Relaxed surfaces of CaTe5Sn4 (Imm2)

Miller indices refer to the conventional cell with roughly a = 4.4 Å, b = 31.8 Å, c = 4.7 Å. A slab's termination, or an adsorbate's site, needn't be the most stable one. Unless it was free, the lattice is the bulk crystal's, which may come from another functional.

A (101) slab (4 Ca, 16 Sn and 20 Te atoms), relaxed in r2SCAN+rVV10 with the first 20 atoms held:
40
Lattice="6.3393 0 0 -3.1696 15.8983 0 0 0 24.598" pbc="T T F"
Ca 2.778 0 10.738
Te 5.946 0 10.737
Sn -0.45 3.185 10.68
Te 2.789 3.188 10.749
Te -0.386 6.354 10.743
Sn 2.725 6.375 10.684
Sn -0.445 9.523 10.684
Te 2.784 9.544 10.743
Te -0.381 12.71 10.749
Sn 2.72 12.713 10.68
Sn 2.728 3.185 13.849
Sn -0.441 12.713 13.849
Te 2.786 0 13.906
Ca 5.956 0 13.907
Te -0.372 3.188 13.918
Sn -0.436 6.375 13.854
Te 2.792 6.354 13.913
Te -0.377 9.544 13.913
Sn 2.733 9.523 13.854
Te 2.798 12.71 13.918
Te 2.771 0.001 7.557
Ca 5.951 0 7.684
Te -0.369 3.164 7.662
Te 2.791 6.361 7.659
Te -0.383 9.539 7.66
Te 2.807 12.733 7.66
Sn 2.62 3.129 7.786
Sn -0.538 6.432 7.761
Sn 2.638 9.468 7.762
Sn -0.553 12.77 7.785
Sn -0.56 3.146 16.866
Te 2.799 3.162 16.899
Te -0.382 6.366 16.903
Sn 2.615 6.418 16.882
Sn -0.549 9.482 16.881
Te 2.784 9.534 16.902
Te -0.365 12.735 16.901
Sn 2.607 12.752 16.867
Ca 2.779 0 16.961
Te 5.938 0.001 17.082

A (121) slab (4 Ca, 16 Sn and 20 Te atoms), relaxed in r2SCAN+rVV10 with the first 16 atoms held:
40
Lattice="6.3393 0 0 -0.0088 16.2111 0 0 0 26.8937" pbc="T T F"
Sn 2.716 9.428 11.234
Te 5.945 9.437 11.296
Te 2.78 12.54 11.92
Sn 5.881 12.557 11.853
Ca 2.769 15.669 12.533
Te 5.938 15.67 12.531
Sn 5.889 2.593 13.098
Te 2.789 2.583 13.167
Sn 2.725 5.721 13.727
Te 5.953 5.689 13.781
Sn 5.894 8.808 14.342
Te 2.784 8.817 14.404
Sn 2.72 11.937 14.961
Te 5.959 11.921 15.028
Ca 5.948 15.05 15.641
Te 2.777 15.05 15.64
Te 5.951 6.94 7.571
Sn 2.603 7.116 7.725
Te 2.783 10.003 8.214
Sn 5.835 9.842 8.327
Te 5.963 13.181 8.901
Sn 2.567 13.239 9.047
Te 2.77 0.076 9.389
Ca 5.949 0.033 9.529
Te 5.966 3.159 10.115
Sn 2.67 3.068 10.275
Sn 5.882 6.257 10.421
Te 2.784 6.322 10.562
Te 5.971 1.946 16.333
Sn 2.712 1.961 16.571
Te 2.785 5.116 16.709
Sn 5.79 5.165 16.676
Sn 2.633 8.237 17.323
Te 5.952 8.239 17.388
Sn 5.773 11.244 17.888
Te 2.794 11.339 17.97
Ca 2.775 14.475 18.643
Te 5.933 14.431 18.778
Sn 5.763 1.126 19.163
Te 2.798 1.303 19.39

A (141) slab (4 Ca, 16 Sn and 20 Te atoms), relaxed in r2SCAN+rVV10 with the first 16 atoms held:
40
Lattice="6.3393 0 0 3.1521 17.1155 0 0 0 26.2775" pbc="T T F"
Te 2.757 8.396 11.103
Sn 5.868 8.438 11.056
Ca 2.761 1.322 11.688
Te 5.929 1.322 11.687
Sn 2.698 11.361 12.221
Te 5.927 11.359 12.284
Sn 5.872 4.302 12.814
Te 2.771 4.279 12.879
Sn 5.863 14.326 13.398
Te 2.763 14.298 13.461
Te 5.936 7.222 14.047
Sn 2.707 7.264 14
Te 2.768 0.148 14.631
Ca 5.939 0.148 14.632
Te 2.766 10.185 15.228
Sn 5.877 10.187 15.165
Te 9.095 16.785 7.519
Sn 5.716 16.882 7.768
Te 5.944 9.5 8.258
Sn 2.567 9.661 8.385
Te 2.761 2.561 8.7
Ca 5.94 2.482 8.842
Te 2.765 12.42 9.346
Sn 5.821 12.223 9.397
Te 5.95 5.446 10.025
Sn 2.633 5.368 10.164
Sn 8.979 15.685 10.189
Te 5.929 15.568 10.365
Te 5.953 3.037 15.89
Sn 2.656 2.936 16.117
Sn 2.614 13.213 16.168
Te 5.938 13.174 16.203
Te 2.765 6.172 16.903
Sn 5.816 6.377 16.923
Ca 5.925 16.106 17.471
Te 9.085 16.037 17.614
Sn 2.561 8.909 17.923
Te 5.948 9.122 17.993
Sn 5.742 1.739 18.497
Te 2.776 1.817 18.778
